Relaxed structures from a DFT study of the Σ13 (320)[001] symmetric tilt grain boundary in fcc Au

They can include metastable forms and reference structures, such as a clean host or a free molecule. Learned potentials proposed many of the starting structures, and made any amorphous part.

One form of the boundary (Au86), relaxed in r2SCAN:
86
Lattice="8.249 0 0 -2.0622 7.4355 0 0 0 25.2971" pbc="T T T"
Au 6.161 0.006 0.31
Au 0.026 7.429 0.275
Au 2.082 2.813 0.896
Au 6.164 2.851 0.923
Au 6.202 5.755 1.264
Au 2.048 5.763 1.418
Au 0.005 1.064 2.14
Au 4.119 1.127 2.094
Au 0.052 4.005 2.479
Au 4.068 4.042 2.496
Au 0.033 6.912 3.287
Au 4.09 6.889 3.301
Au 6.198 2.24 3.749
Au 2.05 2.286 3.787
Au 6.201 5.184 3.963
Au 2.045 5.211 4.309
Au 0.02 0.454 5.122
Au 4.111 0.629 5.076
Au -0.041 3.549 5.269
Au 4.161 3.572 5.271
Au 6.232 1.849 6.617
Au 2.017 1.93 6.617
Au 6.161 5.376 6.617
Au 0.575 6.131 6.617
Au 3.495 6.121 6.617
Au -0.041 3.549 7.965
Au 4.161 3.572 7.962
Au 0.02 0.454 8.111
Au 4.111 0.629 8.157
Au 2.045 5.211 8.924
Au 6.201 5.184 9.27
Au 2.05 2.286 9.447
Au 6.198 2.24 9.485
Au 0.033 6.912 9.947
Au 4.09 6.889 9.933
Au 4.068 4.042 10.737
Au 0.052 4.005 10.754
Au 0.005 1.064 11.094
Au 4.119 1.127 11.14
Au 2.048 5.763 11.816
Au 6.202 5.755 11.969
Au 2.082 2.813 12.337
Au 6.164 2.851 12.311
Au 6.161 0.006 12.924
Au 0.026 7.429 12.958
Au 4.105 4.622 13.545
Au 0.023 4.585 13.572
Au -0.016 1.68 13.913
Au 4.138 1.673 14.066
Au 2.067 6.308 14.742
Au 6.182 6.372 14.788
Au 2.118 3.394 15.145
Au 6.134 3.431 15.128
Au 2.096 0.546 15.949
Au 6.153 0.523 15.935
Au 4.137 5.149 16.435
Au -0.012 5.195 16.398
Au -0.014 2.252 16.612
Au 4.141 2.224 16.958
Au 2.076 6.806 17.725
Au 6.167 6.982 17.771
Au 2.026 3.863 17.92
Au 6.228 3.886 17.918
Au 2.692 1.315 19.265
Au 5.612 1.305 19.265
Au 0.026 2.06 19.265
Au 4.17 5.506 19.265
Au -0.046 5.586 19.265
Au 2.026 3.863 20.611
Au 6.228 3.886 20.613
Au 2.076 6.806 20.806
Au 6.167 6.982 20.76
Au 4.141 2.224 21.573
Au -0.014 2.252 21.919
Au 4.137 5.149 22.095
Au -0.012 5.195 22.133
Au 2.096 0.546 22.581
Au 6.153 0.523 22.595
Au 2.118 3.394 23.386
Au 6.134 3.431 23.403
Au 6.182 6.372 23.742
Au 2.067 6.308 23.788
Au 4.138 1.673 24.464
Au -0.016 1.68 24.618
Au 0.023 4.585 24.959
Au 4.105 4.622 24.986

One form of the boundary (Au44), relaxed in r2SCAN:
{"group": "Cmcm", "cell": {"a": 4.124, "b": 14.871, "c": 25.71}, "sites": [["Au", "4c", 0, 0.0141, 0.25], ["Au", "4c", 0, 0.2288, 0.25], ["Au", "8f", 0, 0.0567, 0.1288], ["Au", "8f", 0, 0.0943, 0.0145], ["Au", "8f", 0, 0.1305, 0.5941], ["Au", "8f", 0, 0.1661, 0.6984], ["Au", "8f", 0, 0.2515, 0.1399], ["Au", "8f", 0, 0.2892, 0.031], ["Au", "8f", 0, 0.3295, 0.5801], ["Au", "8f", 0, 0.3646, 0.6944], ["Au", "8f", 0, 0.4514, 0.1744], ["Au", "8f", 0, 0.4825, 0.057]]}

One form of the boundary (Au42), relaxed in r2SCAN:
{"group": "Cmcm", "cell": {"a": 4.124, "b": 14.871, "c": 24.679}, "sites": [["Au", "4a", 0, 0, 0], ["Au", "4c", 0, 0.087, 0.25], ["Au", "4c", 0, 0.1274, 0.75], ["Au", "8f", 0, 0.0413, 0.1219], ["Au", "8f", 0, 0.1511, 0.6355], ["Au", "8f", 0, 0.1896, 0.5231], ["Au", "8f", 0, 0.2281, 0.0884], ["Au", "8f", 0, 0.2662, 0.1964], ["Au", "8f", 0, 0.3514, 0.6699], ["Au", "8f", 0, 0.3863, 0.5476], ["Au", "8f", 0, 0.4274, 0.0712], ["Au", "8f", 0, 0.4655, 0.1917]]}

The cleaved cell (Au44), relaxed in r2SCAN:
44
Lattice="4.1245 0 0 -2.0622 7.4355 0 0 0 38.7099" pbc="T T F"
Au 0.001 3.084 7.154
Au 0.001 0.204 7.59
Au 2.063 4.811 7.913
Au 2.063 1.887 8.552
Au 0.001 6.43 9.051
Au 0.001 3.705 9.857
Au 0.001 0.836 10.36
Au 2.063 5.448 10.893
Au 2.063 2.552 11.474
Au 0.001 7.125 12.03
Au 0.001 4.311 12.652
Au 0.001 1.408 13.178
Au 2.063 6.024 13.812
Au 2.063 3.164 14.306
Au 2.063 0.267 14.954
Au 0.001 4.92 15.533
Au 0.001 1.971 15.943
Au 2.063 6.634 16.794
Au 2.063 3.754 17.107
Au 2.063 0.78 17.989
Au 0.001 5.487 18.49
Au 0.001 2.54 18.618
Au 2.063 4.111 19.94
Au 2.063 7.321 19.941
Au 0.001 2.554 21.271
Au 0.001 5.509 21.357
Au 2.063 0.797 21.898
Au 2.063 3.777 22.772
Au 2.063 6.66 23.083
Au 0.001 2.008 23.957
Au 0.001 4.966 24.331
Au 2.063 0.32 24.917
Au 2.063 3.215 25.561
Au 2.063 6.087 26.04
Au 0.001 1.46 26.747
Au 0.001 4.343 27.228
Au 0.001 7.221 27.837
Au 2.063 2.629 28.385
Au 2.063 5.497 28.853
Au 0.001 0.791 29.676
Au 0.001 3.674 30.166
Au 0.001 6.603 30.814
Au 2.063 1.991 31.161
Au 2.063 4.869 31.556

The cleaved cell (Au44), relaxed in r2SCAN:
44
Lattice="4.1245 0 0 -2.0622 7.4355 0 0 0 38.7099" pbc="T T F"
Au 0.001 3.143 6.938
Au 2.063 4.761 7.835
Au 2.063 1.771 8.154
Au 0.001 6.466 8.707
Au 0.001 3.675 9.604
Au 0.001 0.735 9.784
Au 2.063 5.431 10.625
Au 2.063 2.46 11.106
Au 0.001 7.11 11.659
Au 0.001 4.254 12.34
Au 0.001 1.352 12.762
Au 2.063 5.99 13.463
Au 2.063 3.098 13.956
Au 2.063 0.224 14.594
Au 0.001 4.87 15.174
Au 0.001 1.911 15.567
Au 2.063 6.578 16.425
Au 2.063 3.68 16.745
Au 2.063 0.71 17.626
Au 0.001 5.416 18.101
Au 0.001 2.468 18.254
Au 2.063 4.088 19.562
Au 2.063 7.293 19.604
Au 0.001 2.569 20.903
Au 0.001 5.527 20.97
Au 2.063 0.819 21.529
Au 2.063 3.811 22.401
Au 2.063 6.68 22.703
Au 0.001 2.043 23.579
Au 0.001 4.991 23.971
Au 2.063 0.349 24.539
Au 2.063 3.259 25.209
Au 2.063 6.114 25.667
Au 0.001 1.529 26.334
Au 0.001 4.393 26.897
Au 0.001 7.24 27.428
Au 2.063 2.715 28.079
Au 2.063 5.549 28.54
Au 0.001 0.966 29.086
Au 0.001 3.705 29.885
Au 0.001 6.602 30.363
Au 2.063 2.106 31.055
Au 2.063 4.928 31.328
Au 0.001 0.368 31.772
